Relaxed surfaces of CoNiO2 (R-3m)

Miller indices refer to the conventional cell with roughly a = 3.0 Å, c = 14.6 Å. A slab's termination, or an adsorbate's site, needn't be the most stable one. Unless it was free, the lattice is the bulk crystal's, which may come from another functional.

A (10-14) slab with CO added as an adsorbate (CCo8Ni8O17, net moment 8 μB), relaxed in r2SCAN+U with the first 8 atoms held:
34
Lattice="-5.9812 0 0 -2.9906 -5.9582 0 0 0 20.374" pbc="T T F"
Co -7.479 -4.524 5.782
Co -4.49 -4.527 5.783
O -5.985 -3.012 5.771
O -2.995 -3.01 5.775
Ni -4.489 -1.536 5.817
Ni -1.499 -1.537 5.817
O -2.992 -0.052 5.781
O -5.982 -0.05 5.78
O -7.477 -4.505 7.903
O -4.491 -4.505 7.903
Co -5.984 -3.003 7.874
Co -2.994 -3.008 7.875
O -4.487 -1.492 7.868
O -1.5 -1.492 7.869
Ni -5.984 -0.016 7.872
Ni -2.994 -0.016 7.885
O -5.984 -5.95 10.013
O -2.993 -5.956 9.966
Ni -7.471 -4.488 9.997
Ni -4.497 -4.487 9.997
O -5.984 -3.001 9.996
O -2.993 -3.01 9.998
Co -4.479 -1.487 9.994
Co -1.507 -1.486 9.994
Ni -5.983 -2.973 12.036
Ni -2.992 -2.976 12.038
Co -2.994 -5.929 12.056
O -7.489 -4.446 12.081
O -4.476 -4.443 12.08
O -4.496 -1.502 12.089
O -1.487 -1.505 12.09
Co -2.999 -0.01 12.267
C -5.92 -5.931 14.251
O -5.856 -5.938 15.38

A (10-14) slab with CO added as an adsorbate (CCo8Ni8O17, net moment 8 μB), relaxed in r2SCAN+U with the first 8 atoms held:
34
Lattice="-5.9812 0 0 -2.9906 -5.9582 0 0 0 20.374" pbc="T T F"
Co -7.479 -4.524 5.782
Co -4.49 -4.527 5.783
O -5.985 -3.012 5.771
O -2.995 -3.01 5.775
Ni -4.489 -1.536 5.817
Ni -1.499 -1.537 5.817
O -2.992 -0.052 5.781
O -5.982 -0.05 5.78
O -7.476 -4.505 7.903
O -4.491 -4.505 7.904
Co -5.984 -3.004 7.874
Co -2.993 -3.006 7.875
O -4.486 -1.49 7.87
O -1.5 -1.49 7.87
Ni -5.984 -0.016 7.872
Ni -2.993 -0.016 7.882
O -2.993 -5.956 9.965
O -5.982 -5.948 10.015
Ni -7.477 -4.48 9.997
Ni -4.49 -4.48 9.998
O -5.984 -3.005 9.992
O -2.993 -3 9.991
Co -4.488 -1.493 9.997
Co -1.498 -1.492 9.998
Ni -5.984 -2.974 12.04
Ni -2.994 -2.965 12.041
Co -2.997 -5.928 12.069
O -7.497 -4.436 12.079
O -4.469 -4.433 12.079
O -4.509 -1.512 12.094
O -1.48 -1.513 12.098
Co -5.989 -5.95 12.16
C -2.986 -0.062 14.292
O -2.949 -0.169 15.413

A (10-14) slab with CO added as an adsorbate (CCo8Ni8O17, net moment 6 μB), relaxed in r2SCAN+U with the first 8 atoms held:
34
Lattice="-5.9812 0 0 -2.9906 -5.9582 0 0 0 20.374" pbc="T T F"
Co -7.479 -4.524 5.782
Co -4.49 -4.527 5.783
O -5.985 -3.012 5.771
O -2.995 -3.01 5.775
Ni -4.489 -1.536 5.817
Ni -1.499 -1.537 5.817
O -2.992 -0.052 5.781
O -5.982 -0.05 5.78
O -7.464 -4.513 7.903
O -4.502 -4.514 7.904
Co -5.983 -3.001 7.876
Co -2.993 -3.01 7.878
O -4.476 -1.481 7.869
O -1.51 -1.481 7.869
Ni -5.983 -0.015 7.874
Ni -2.993 -0.015 7.874
O -2.992 -5.953 9.952
Ni -7.481 -4.477 10.003
Ni -4.483 -4.477 10.004
O -5.982 -3.008 9.979
O -2.992 -2.991 9.98
Co -4.495 -1.494 9.999
Co -1.489 -1.493 10
O -5.982 -5.942 10.156
Ni -5.981 -2.988 12.045
Ni -2.991 -2.939 12.048
Co -5.981 -5.95 12.138
Co -2.989 -5.927 12.072
O -7.501 -4.425 12.056
O -4.458 -4.424 12.058
O -4.513 -1.509 12.064
O -1.47 -1.506 12.067
C -2.976 -0.015 13.913
O -2.955 -0.031 15.049

A (10-14) slab with CO added as an adsorbate (CCo8Ni8O17, net moment 8 μB), relaxed in r2SCAN+U with the first 8 atoms held:
34
Lattice="-5.9812 0 0 -2.9906 -5.9582 0 0 0 20.374" pbc="T T F"
Co -7.479 -4.524 5.782
Co -4.49 -4.527 5.783
O -5.985 -3.012 5.771
O -2.995 -3.01 5.775
Ni -4.489 -1.536 5.817
Ni -1.499 -1.537 5.817
O -2.992 -0.052 5.781
O -5.982 -0.05 5.78
O -7.476 -4.498 7.903
O -4.492 -4.498 7.904
Co -5.984 -3.004 7.886
Co -2.994 -3.004 7.873
O -4.492 -1.494 7.87
O -1.495 -1.494 7.87
Ni -5.984 -0.013 7.873
Ni -2.993 -0.016 7.875
O -5.984 -5.954 9.963
O -2.992 -5.952 9.96
Ni -7.476 -4.479 10
Ni -4.492 -4.478 9.999
O -2.993 -3.004 9.997
Co -4.493 -1.496 9.997
Co -1.493 -1.496 9.996
O -5.985 -3.003 10.057
Ni -2.992 -2.96 12.037
Co -5.984 -5.928 12.074
Co -2.994 -5.932 12.07
O -7.5 -4.463 12.086
O -4.467 -4.463 12.086
O -4.467 -1.468 12.092
O -1.518 -1.468 12.091
Ni -5.985 -2.97 12.172
C -5.925 -2.889 14.164
O -5.842 -2.773 15.283

A (10-14) slab with H2O added as an adsorbate (Co8H2Ni8O17, net moment 8 μB), relaxed in r2SCAN+U with the first 8 atoms held:
35
Lattice="-5.9812 0 0 -2.9906 -5.9582 0 0 0 20.374" pbc="T T F"
Co -7.479 -4.524 5.782
Co -4.49 -4.527 5.783
O -5.985 -3.012 5.771
O -2.995 -3.01 5.775
Ni -4.489 -1.536 5.817
Ni -1.499 -1.537 5.817
O -2.992 -0.052 5.781
O -5.982 -0.05 5.78
O -7.481 -4.504 7.904
O -4.488 -4.502 7.904
Co -5.986 -3.002 7.873
Co -2.993 -3.002 7.875
O -4.491 -1.49 7.87
O -1.497 -1.49 7.87
Ni -5.985 -0.016 7.88
Ni -2.993 -0.017 7.874
O -2.996 -5.953 9.996
Ni -7.482 -4.479 9.996
Ni -4.488 -4.479 9.994
O -5.992 -2.993 9.995
O -2.99 -2.997 9.999
Co -4.492 -1.489 10.002
Co -1.499 -1.487 10.01
O -2.991 0 9.97
Ni -5.982 -2.97 12.039
Co -5.993 -5.918 12.078
Co -2.981 -5.903 12.142
O -7.459 -4.431 12.08
O -4.512 -4.434 12.068
Ni -3.006 -2.972 12.053
O -4.48 -1.503 12.104
O -1.538 -1.517 12.16
H -0.94 -1.045 13.879
O -0.323 -0.393 14.284
H -5.537 -0.906 14.565

A (10-14) slab with H2O added as an adsorbate (Co8H2Ni8O17, net moment 10 μB), relaxed in r2SCAN+U with the first 8 atoms held:
35
Lattice="-5.9812 0 0 -2.9906 -5.9582 0 0 0 20.374" pbc="T T F"
Co -7.479 -4.524 5.782
Co -4.49 -4.527 5.783
O -5.985 -3.012 5.771
O -2.995 -3.01 5.775
Ni -4.489 -1.536 5.817
Ni -1.499 -1.537 5.817
O -2.992 -0.052 5.781
O -5.982 -0.05 5.78
O -7.48 -4.501 7.903
O -4.49 -4.5 7.904
Co -5.985 -3.001 7.875
Co -2.994 -3.002 7.876
O -4.489 -1.492 7.871
O -1.498 -1.493 7.871
Ni -5.985 -0.015 7.874
Ni -2.993 -0.016 7.877
O -5.983 -5.957 9.971
Ni -7.477 -4.477 9.995
Ni -4.492 -4.477 9.998
O -5.986 -3 10.027
O -2.991 -2.995 10.005
Co -4.496 -1.495 10.005
Co -1.496 -1.496 10.013
O -0.01 0 9.964
Ni -3.002 -2.96 12.049
Co -5.992 -5.903 12.09
Co -2.987 -5.915 12.07
O -4.457 -4.456 12.083
O -7.491 -4.45 12.074
Ni -5.977 -2.988 12.127
O -4.49 -1.467 12.118
O -1.542 -1.453 12.159
H -6.856 -1.985 13.933
O -6.175 -2.622 14.233
H -5.38 -2.085 14.348

A (10-14) slab with H2O added as an adsorbate (Co8H2Ni8O17, net moment 6 μB), relaxed in r2SCAN+U with the first 8 atoms held:
35
Lattice="-5.9812 0 0 -2.9906 -5.9582 0 0 0 20.374" pbc="T T F"
Co -7.479 -4.524 5.782
Co -4.49 -4.527 5.783
O -5.985 -3.012 5.771
O -2.995 -3.01 5.775
Ni -4.489 -1.536 5.817
Ni -1.499 -1.537 5.817
O -2.992 -0.052 5.781
O -5.982 -0.05 5.78
O -7.477 -4.499 7.904
O -4.491 -4.498 7.903
Co -5.984 -3.003 7.877
Co -2.994 -3.002 7.879
O -4.488 -1.494 7.87
O -1.498 -1.494 7.872
Ni -5.984 -0.015 7.874
Ni -2.993 -0.016 7.876
O -2.994 -5.95 9.956
Ni -7.488 -4.488 9.998
Ni -4.475 -4.491 9.996
O -5.986 -3.006 10.015
O -2.995 -2.988 10.015
Co -4.503 -1.481 10.001
Co -1.491 -1.482 10.009
O -2.99 -0.003 9.978
Ni -5.99 -2.969 12.044
Co -5.993 -5.922 12.078
O -7.469 -4.452 12.074
O -4.424 -4.503 12.069
Ni -2.994 -2.999 12.053
O -4.57 -1.442 12.114
Co -2.986 -5.936 12.163
O -1.53 -1.518 12.159
H -0.95 -1.011 13.939
O -0.338 -0.366 14.349
H -5.545 -0.89 14.585

A (10-14) slab with H2O added as an adsorbate (Co8H2Ni8O17, net moment 8 μB), relaxed in r2SCAN+U with the first 8 atoms held:
35
Lattice="-5.9812 0 0 -2.9906 -5.9582 0 0 0 20.374" pbc="T T F"
Co -7.479 -4.524 5.782
Co -4.49 -4.527 5.783
O -5.985 -3.012 5.771
O -2.995 -3.01 5.775
Ni -4.489 -1.536 5.817
Ni -1.499 -1.537 5.817
O -2.992 -0.052 5.781
O -5.982 -0.05 5.78
O -7.482 -4.506 7.902
O -4.487 -4.505 7.902
Co -5.985 -3.004 7.872
Co -2.994 -3.003 7.874
O -4.493 -1.49 7.872
O -1.496 -1.489 7.87
Ni -5.985 -0.016 7.881
Ni -2.994 -0.017 7.873
O -2.997 -5.951 10.012
Ni -7.48 -4.481 9.992
Ni -4.494 -4.477 9.995
O -5.995 -2.993 9.989
O -2.986 -3.006 9.991
Co -4.483 -1.499 10.007
Co -1.502 -1.493 10.006
O -2.994 -0.003 9.963
Ni -5.975 -2.97 12.037
Co -8.939 -5.904 12.109
Co -5.98 -5.921 12.078
O -7.479 -4.451 12.078
O -4.542 -4.416 12.056
Ni -3.003 -2.986 12.052
O -4.438 -1.532 12.108
O -1.506 -1.512 12.141
H -0.886 -1.041 13.834
O -0.224 -0.42 14.215
H -5.414 -0.964 14.335

A (10-14) slab with H2O added as an adsorbate (Co8H2Ni8O17, net moment 8 μB), relaxed in r2SCAN+U with the first 8 atoms held:
35
Lattice="-5.9812 0 0 -2.9906 -5.9582 0 0 0 20.374" pbc="T T F"
Co -7.479 -4.524 5.782
Co -4.49 -4.527 5.783
O -5.985 -3.012 5.771
O -2.995 -3.01 5.775
Ni -4.489 -1.536 5.817
Ni -1.499 -1.537 5.817
O -2.992 -0.052 5.781
O -5.982 -0.05 5.78
O -7.479 -4.501 7.903
O -4.49 -4.5 7.903
Co -5.984 -3.003 7.88
Co -2.994 -3.002 7.874
O -4.49 -1.493 7.871
O -1.497 -1.493 7.871
Ni -5.984 -0.016 7.872
Ni -2.993 -0.017 7.876
Ni -7.477 -4.478 9.993
Ni -4.492 -4.478 9.995
O -5.985 -3 10.024
O -2.992 -2.996 10.002
Co -4.493 -1.495 10.006
Co -1.495 -1.495 10.009
O -2.992 0 9.969
O -0.007 -0.001 9.962
Ni -2.999 -2.962 12.044
Co -5.989 -5.911 12.088
Co -2.991 -5.91 12.067
O -7.5 -4.453 12.072
O -4.47 -4.454 12.079
Ni -5.98 -2.987 12.121
O -4.475 -1.464 12.124
O -1.524 -1.461 12.146
H -6.819 -2.003 13.996
O -6.107 -2.628 14.233
H -5.316 -2.073 14.271

A (10-14) slab with H2O added as an adsorbate (Co8H2Ni8O17, net moment 8 μB), relaxed in r2SCAN+U with the first 8 atoms held:
35
Lattice="-5.9812 0 0 -2.9906 -5.9582 0 0 0 20.374" pbc="T T F"
Co -7.479 -4.524 5.782
Co -4.49 -4.527 5.783
O -5.985 -3.012 5.771
O -2.995 -3.01 5.775
Ni -4.489 -1.536 5.817
Ni -1.499 -1.537 5.817
O -2.992 -0.052 5.781
O -5.982 -0.05 5.78
O -7.481 -4.505 7.902
O -4.488 -4.504 7.902
Co -5.985 -3.004 7.872
Co -2.993 -3.003 7.874
O -4.491 -1.491 7.871
O -1.496 -1.49 7.87
Ni -5.984 -0.017 7.88
Ni -2.993 -0.018 7.873
O -2.994 -5.955 10
Ni -7.48 -4.482 9.994
Ni -4.49 -4.482 9.993
O -5.991 -2.995 9.992
O -2.99 -3.003 9.996
Co -4.489 -1.493 10.004
Co -1.5 -1.491 10.009
O -2.991 -0.002 9.966
Ni -5.981 -2.977 12.037
Co -5.994 -5.924 12.078
Co -2.985 -5.908 12.136
O -7.459 -4.436 12.078
O -4.514 -4.438 12.067
Ni -3.004 -2.98 12.051
O -4.475 -1.51 12.107
O -1.535 -1.519 12.148
H -0.904 -1.046 13.914
O -0.253 -0.414 14.287
H -5.446 -0.944 14.453
